Relaxed crystal structures

Cu2ZnSiSe2S2 (C2), relaxed in r2SCAN:
{"group": "C2", "cell": {"a": 7.692, "b": 10.649, "c": 5.397, "beta": 135.23}, "sites": [["Cu", "2a", 0, 0, 0], ["Cu", "2b", 0, 0.7783, 0.5], ["Zn", "2b", 0, 0.2692, 0.5], ["Si", "2a", 0, 0.509, 0], ["Se", "4c", 0.2628, 0.1328, 0.0119], ["S", "4c", 0.7359, 0.8928, 0.4684]]}

Cu2ZnSiSeS3 (P1), relaxed in r2SCAN:
{"group": "P1", "cell": {"a": 6.456, "b": 5.332, "c": 5.341, "alpha": 89.65, "beta": 114.03, "gamma": 65.49}, "sites": [["Cu", "1a", 0.25, 0, 0.27], ["Cu", "1a", 0.7777, 0.7404, 0.0064], ["Zn", "1a", 0.2586, 0.5194, 0.7511], ["Si", "1a", 0.769, 0.2622, 0.5209], ["Se", "1a", 0.5223, 0.1322, 0.1564], ["S", "1a", 1.0048, 0.9063, 0.8721], ["S", "1a", 0.5303, 0.6172, 0.631], ["S", "1a", 1.0042, 0.3724, 0.3954]]}

Cu2HgSiS4 (I-42m), relaxed in r2SCAN:
{"group": "I-42m", "cell": {"a": 5.467, "c": 10.277}, "sites": [["Hg", "2a", 0, 0, 0], ["Si", "2b", 0, 0, 0.5], ["Cu", "4d", 0, 0.5, 0.25], ["S", "8i", 0.2833, 0.2833, 0.1308]]}
